Relaxed structures from a DFT study of the hcp Ru(0001) / Sc-terminated CrB-type ScSi(010) junction

They can include metastable forms and reference structures, such as a clean host or a free molecule. Learned potentials proposed many of the starting structures, and made any amorphous part.

The stack (43 Ru, 20 Sc and 20 Si atoms), relaxed in r2SCAN under constraints:
83
Lattice="8.228 0 0 -3.9379 7.0181 0 0 0 35" pbc="T T F"
Ru 0.044 1.562 6.5
Ru 2.786 1.562 6.5
Ru 5.529 1.562 6.5
Ru -1.269 3.901 6.5
Ru 1.474 3.901 6.5
Ru 4.216 3.901 6.5
Ru -2.582 6.241 6.5
Ru 0.161 6.241 6.5
Ru 2.904 6.241 6.5
Ru 1.426 2.337 8.624
Ru 4.168 2.337 8.624
Ru 6.911 2.337 8.624
Ru 0.113 4.676 8.624
Ru 2.856 4.676 8.624
Ru 5.598 4.676 8.624
Ru -1.2 7.016 8.624
Ru 1.543 7.016 8.624
Ru 4.286 7.016 8.624
Ru 2.784 1.566 10.75
Ru 5.549 1.57 10.744
Ru -1.264 3.897 10.744
Ru 1.458 3.892 10.745
Ru 4.212 3.895 10.744
Ru -2.594 6.23 10.728
Ru 2.896 6.236 10.743
Ru 0.041 1.564 10.751
Ru 0.165 6.234 10.755
Ru 8.208 0.021 12.824
Ru -2.606 4.647 12.828
Ru 2.822 4.657 12.83
Ru -1.222 7.004 12.809
Ru 5.506 0.02 12.863
Ru 1.367 2.337 12.887
Ru 4.202 2.342 12.861
Ru -1.29 2.354 12.89
Ru 0.079 4.619 12.89
Ru 2.818 1.529 14.867
Ru 4.197 3.949 14.878
Ru -2.561 6.243 14.941
Ru 2.93 6.19 14.875
Ru 0.142 6.275 14.873
Ru 5.53 1.564 15.05
Ru 1.508 3.922 15.069
Sc 0.141 1.417 15.729
Sc -1.404 4.178 16.081
Si 2.721 0.014 16.892
Si 4.282 5.502 16.92
Sc 3.538 2.725 17.022
Sc 1.533 6.235 17.023
Si 6.047 1.819 17.402
Si 1.012 3.607 17.41
Si -2.541 6.212 18.787
Si -0.582 2.71 18.865
Si 4.516 0.962 19.015
Si 2.557 4.476 19.003
Sc 7.126 0.089 19.487
Sc 1.932 1.79 19.485
Sc 5.138 3.629 19.502
Sc -0.053 5.332 19.503
Sc -0.577 2.711 21.65
Sc -2.544 6.221 21.63
Sc 4.518 0.956 21.711
Sc 2.555 4.468 21.704
Si 7.075 0.082 22.269
Si 1.969 1.833 22.268
Si 5.106 3.592 22.273
Si 0.001 5.342 22.271
Si 0.408 0.958 23.868
Si 3.538 2.712 23.868
Si -1.56 4.467 23.868
Si 1.569 6.221 23.868
Sc 2.958 0.08 24.44
Sc 6.087 1.835 24.44
Sc 0.989 3.589 24.44
Sc 4.118 5.344 24.44
Sc 0.408 0.958 26.641
Sc 3.538 2.712 26.641
Sc -1.56 4.467 26.641
Sc 1.569 6.221 26.641
Si 2.958 0.08 27.213
Si 6.087 1.835 27.213
Si 0.989 3.589 27.213
Si 4.118 5.344 27.213

The stack (44 Ru, 20 Sc and 20 Si atoms), relaxed in r2SCAN under constraints:
84
Lattice="8.228 0 0 -3.9379 7.0181 0 0 0 35" pbc="T T F"
Ru 0.044 1.562 6.5
Ru 2.786 1.562 6.5
Ru 5.529 1.562 6.5
Ru -1.269 3.901 6.5
Ru 1.474 3.901 6.5
Ru 4.216 3.901 6.5
Ru -2.582 6.241 6.5
Ru 0.161 6.241 6.5
Ru 2.904 6.241 6.5
Ru 1.426 2.337 8.624
Ru 4.168 2.337 8.624
Ru 6.911 2.337 8.624
Ru 0.113 4.676 8.624
Ru 2.856 4.676 8.624
Ru 5.598 4.676 8.624
Ru -1.2 7.016 8.624
Ru 1.543 7.016 8.624
Ru 4.286 7.016 8.624
Ru 0.047 1.572 10.746
Ru 2.782 1.557 10.741
Ru 5.537 1.558 10.75
Ru -1.261 3.899 10.742
Ru 4.22 3.891 10.735
Ru -2.573 6.249 10.75
Ru 2.898 6.24 10.737
Ru 1.466 3.894 10.75
Ru 0.158 6.24 10.753
Ru 5.488 0.031 12.846
Ru 8.208 0.001 12.831
Ru 4.181 2.271 12.832
Ru -2.594 4.676 12.835
Ru 2.85 4.678 12.811
Ru 2.732 0.012 12.911
Ru 1.45 2.346 12.896
Ru 6.871 2.336 12.881
Ru 0.105 4.661 12.886
Ru 4.269 3.833 14.784
Ru 0.052 1.545 14.914
Ru 1.533 3.993 14.931
Ru -2.683 6.213 14.945
Ru 0.185 6.23 14.934
Ru 2.941 6.218 15.003
Ru 2.787 1.588 15.112
Ru -1.279 3.948 15.111
Sc 5.6 1.488 16.003
Si -0.038 0.201 17.012
Si 1.389 5.62 17.044
Sc 0.727 2.849 17.093
Sc 3.874 4.538 17.078
Sc -1.27 6.361 17.096
Si 3.234 1.929 17.529
Si -1.788 3.727 17.529
Si 2.852 6.369 18.92
Si 4.846 2.811 19.049
Si 1.666 1.067 19.093
Si -0.223 4.618 19.085
Sc 4.275 0.214 19.64
Sc -0.865 1.945 19.632
Sc 2.306 3.723 19.681
Sc -2.833 5.455 19.676
Sc 1.704 1.075 21.834
Sc 4.841 2.826 21.813
Sc -0.261 4.588 21.828
Sc 2.866 6.347 21.778
Si 4.258 0.2 22.412
Si -0.843 1.954 22.409
Si 2.291 3.711 22.42
Si -2.814 5.461 22.417
Si 5.821 1.077 24.013
Si 0.723 2.832 24.013
Si 3.853 4.586 24.013
Si -1.246 6.341 24.013
Sc 0.143 0.2 24.585
Sc 3.272 1.954 24.585
Sc -1.826 3.709 24.585
Sc 1.303 5.463 24.585
Sc 5.821 1.077 26.785
Sc 0.723 2.832 26.785
Sc 3.853 4.586 26.785
Sc -1.246 6.341 26.785
Si 0.143 0.2 27.358
Si 3.272 1.954 27.358
Si -1.826 3.709 27.358
Si 1.303 5.463 27.358

The stack (45 Ru, 20 Sc and 20 Si atoms), relaxed in r2SCAN under constraints:
85
Lattice="8.228 0 0 -3.9379 7.0181 0 0 0 35" pbc="T T F"
Ru 0.044 1.562 6.5
Ru 2.786 1.562 6.5
Ru 5.529 1.562 6.5
Ru -1.269 3.901 6.5
Ru 1.474 3.901 6.5
Ru 4.216 3.901 6.5
Ru -2.582 6.241 6.5
Ru 0.161 6.241 6.5
Ru 2.904 6.241 6.5
Ru 1.426 2.337 8.624
Ru 4.168 2.337 8.624
Ru 6.911 2.337 8.624
Ru 0.113 4.676 8.624
Ru 2.856 4.676 8.624
Ru 5.598 4.676 8.624
Ru -1.2 7.016 8.624
Ru 1.543 7.016 8.624
Ru 4.286 7.016 8.624
Ru 0.052 1.572 10.741
Ru 5.537 1.565 10.747
Ru -1.254 3.902 10.742
Ru 4.222 3.897 10.729
Ru 2.903 6.247 10.73
Ru 2.771 1.552 10.754
Ru 1.448 3.886 10.757
Ru -2.565 6.249 10.752
Ru 0.146 6.232 10.755
Ru 0.032 0.01 12.843
Ru 5.469 0.01 12.827
Ru 4.174 2.319 12.826
Ru -2.599 4.699 12.841
Ru 2.819 4.654 12.773
Ru -1.312 2.339 12.869
Ru 1.424 2.342 12.945
Ru 0.117 4.67 12.944
Ru -1.208 7.011 12.928
Ru 4.189 3.929 14.772
Ru 2.913 6.202 14.772
Ru -0.013 1.523 14.973
Ru 2.879 1.579 14.993
Ru -1.33 3.875 14.972
Ru 0.22 6.309 14.992
Ru 5.553 1.574 15.11
Ru 1.554 3.947 15.266
Ru -2.67 6.189 15.308
Si -1.181 2.413 17.094
Sc 4.511 3.399 17.145
Sc 2.628 6.754 17.146
Si 4.024 0.718 17.172
Sc 1.424 1.576 17.198
Sc -0.537 5.072 17.199
Si 1.954 4.171 17.708
Si -3.04 5.984 17.715
Si 5.542 1.57 19.058
Si 0.388 3.293 19.233
Si -1.461 6.869 19.225
Si 3.573 5.078 19.257
Sc -0.139 0.683 19.828
Sc 2.992 2.459 19.832
Sc -2.115 4.204 19.828
Sc 1.034 5.948 19.833
Sc 5.545 1.571 21.941
Sc 0.441 3.322 21.994
Sc 3.577 5.08 21.995
Sc -1.524 6.834 21.99
Si -0.138 0.693 22.579
Si 2.996 2.447 22.58
Si -2.106 4.199 22.579
Si 1.026 5.958 22.58
Si 1.429 1.57 24.178
Si 4.558 3.324 24.178
Si -0.54 5.079 24.178
Si 2.59 6.833 24.178
Sc 3.978 0.692 24.75
Sc -1.12 2.447 24.75
Sc 2.009 4.201 24.75
Sc -3.089 5.956 24.75
Sc 1.429 1.57 26.95
Sc 4.558 3.324 26.95
Sc -0.54 5.079 26.95
Sc 2.59 6.833 26.95
Si 3.978 0.692 27.523
Si -1.12 2.447 27.523
Si 2.009 4.201 27.523
Si -3.089 5.956 27.523

The stack (43 Ru, 20 Sc and 20 Si atoms), relaxed in r2SCAN under constraints:
83
Lattice="8.228 0 0 -3.9379 7.0181 0 0 0 35" pbc="T T F"
Ru 0.044 1.562 6.5
Ru 2.786 1.562 6.5
Ru 5.529 1.562 6.5
Ru -1.269 3.901 6.5
Ru 1.474 3.901 6.5
Ru 4.216 3.901 6.5
Ru -2.582 6.241 6.5
Ru 0.161 6.241 6.5
Ru 2.904 6.241 6.5
Ru 1.426 2.337 8.624
Ru 4.168 2.337 8.624
Ru 6.911 2.337 8.624
Ru 0.113 4.676 8.624
Ru 2.856 4.676 8.624
Ru 5.598 4.676 8.624
Ru -1.2 7.016 8.624
Ru 1.543 7.016 8.624
Ru 4.286 7.016 8.624
Ru 0.049 1.563 10.74
Ru 5.522 1.564 10.732
Ru 1.471 3.899 10.741
Ru 4.213 3.892 10.731
Ru -2.577 6.245 10.74
Ru 0.157 6.237 10.74
Ru 2.78 1.557 10.754
Ru -1.265 3.901 10.753
Ru 2.918 6.247 10.757
Ru 4.12 2.311 12.845
Ru 2.868 4.708 12.817
Ru 1.577 7.005 12.818
Ru 2.733 0.034 12.854
Ru 1.452 2.308 12.857
Ru 6.91 2.334 12.861
Ru 0.127 4.682 12.868
Ru 5.593 4.677 12.853
Ru 4.262 7.006 12.902
Ru 5.527 1.503 14.929
Ru -1.281 3.909 14.901
Ru 1.608 3.913 14.928
Ru 4.177 3.926 14.934
Ru 0.239 6.335 14.931
Ru 0.012 1.646 14.981
Ru -2.53 6.183 14.964
Sc 2.526 1.407 16.14
Sc 3.315 6.461 16.277
Sc 5.499 3.045 17.024
Sc 0.267 4.726 16.988
Si 4.838 0.385 17.197
Si 2.883 3.897 17.196
Si -0.164 2.013 17.348
Si -2.275 5.778 17.319
Si 6.44 1.204 18.904
Si 1.349 2.976 18.917
Si 4.416 4.824 18.895
Si -0.675 6.569 18.911
Sc 0.744 0.387 19.524
Sc 3.876 2.144 19.471
Sc -1.227 3.894 19.539
Sc 1.878 5.637 19.476
Sc 6.417 1.248 21.668
Sc 1.33 3.012 21.672
Sc 4.438 4.776 21.666
Sc -0.648 6.535 21.67
Si 0.739 0.384 22.276
Si 3.873 2.141 22.255
Si -1.231 3.892 22.267
Si 1.898 5.646 22.258
Si 2.305 1.261 23.862
Si 5.434 3.016 23.862
Si 0.336 4.77 23.862
Si 3.465 6.525 23.862
Sc 4.854 0.384 24.434
Sc -0.245 2.139 24.434
Sc 2.885 3.893 24.434
Sc -2.214 5.648 24.434
Sc 2.305 1.261 26.635
Sc 5.434 3.016 26.635
Sc 0.336 4.77 26.635
Sc 3.465 6.525 26.635
Si 4.854 0.384 27.207
Si -0.245 2.139 27.207
Si 2.885 3.893 27.207
Si -2.214 5.648 27.207

One of the parted halves (45 Ru atoms), relaxed in r2SCAN with the first 18 atoms held:
45
Lattice="8.228 0 0 -3.9379 7.0181 0 0 0 35" pbc="T T F"
Ru 0.044 1.562 6.5
Ru 2.786 1.562 6.5
Ru 5.529 1.562 6.5
Ru -1.269 3.901 6.5
Ru 1.474 3.901 6.5
Ru 4.216 3.901 6.5
Ru -2.582 6.241 6.5
Ru 0.161 6.241 6.5
Ru 2.904 6.241 6.5
Ru 1.426 2.337 8.624
Ru 4.168 2.337 8.624
Ru 6.911 2.337 8.624
Ru 0.113 4.676 8.624
Ru 2.856 4.676 8.624
Ru 5.598 4.676 8.624
Ru -1.2 7.016 8.624
Ru 1.543 7.016 8.624
Ru 4.286 7.016 8.624
Ru 0.046 1.559 10.747
Ru 2.788 1.559 10.747
Ru 5.531 1.559 10.747
Ru -1.267 3.899 10.747
Ru 1.476 3.899 10.747
Ru 4.218 3.899 10.747
Ru -2.58 6.238 10.747
Ru 0.163 6.238 10.747
Ru 2.906 6.238 10.747
Ru 1.427 2.337 12.887
Ru 4.17 2.337 12.887
Ru 6.912 2.337 12.887
Ru 0.115 4.677 12.887
Ru 2.857 4.677 12.887
Ru 5.6 4.677 12.887
Ru -1.198 7.016 12.887
Ru 1.544 7.016 12.887
Ru 4.287 7.016 12.887
Ru 0.052 1.565 14.928
Ru 2.795 1.565 14.929
Ru 5.537 1.566 14.929
Ru -1.26 3.905 14.929
Ru 1.483 3.905 14.928
Ru 4.225 3.905 14.929
Ru -2.573 6.244 14.928
Ru 0.17 6.244 14.928
Ru 2.912 6.244 14.929

One of the parted halves (20 Sc and 20 Si atoms), relaxed in r2SCAN with the first 16 atoms held:
40
Lattice="8.228 0 0 -3.9379 7.0181 0 0 0 35" pbc="T T F"
Si 1.429 1.57 24.178
Si 4.558 3.324 24.178
Si -0.54 5.079 24.178
Si 2.59 6.833 24.178
Sc 3.978 0.692 24.75
Sc -1.12 2.447 24.75
Sc 2.009 4.201 24.75
Sc -3.089 5.956 24.75
Sc 1.429 1.57 26.95
Sc 4.558 3.324 26.95
Sc -0.54 5.079 26.95
Sc 2.59 6.833 26.95
Si 3.978 0.692 27.523
Si -1.12 2.447 27.523
Si 2.009 4.201 27.523
Si -3.089 5.956 27.523
Sc 1.429 1.568 17.174
Sc 4.558 3.323 17.174
Sc -0.541 5.077 17.174
Sc 2.588 6.831 17.175
Si 3.978 0.692 17.566
Si -1.12 2.445 17.568
Si 2.009 4.2 17.568
Si -3.089 5.955 17.567
Si 5.544 1.57 19.222
Si 0.446 3.324 19.221
Si 3.575 5.078 19.221
Si -1.524 6.833 19.222
Sc -0.135 0.692 19.801
Sc 2.995 2.447 19.801
Sc -2.103 4.201 19.802
Sc 1.026 5.956 19.802
Sc 5.543 1.57 21.998
Sc 0.445 3.325 21.998
Sc 3.574 5.079 21.998
Sc -1.524 6.833 21.998
Si -0.136 0.693 22.579
Si 2.994 2.447 22.579
Si -2.105 4.202 22.579
Si 1.025 5.956 22.579
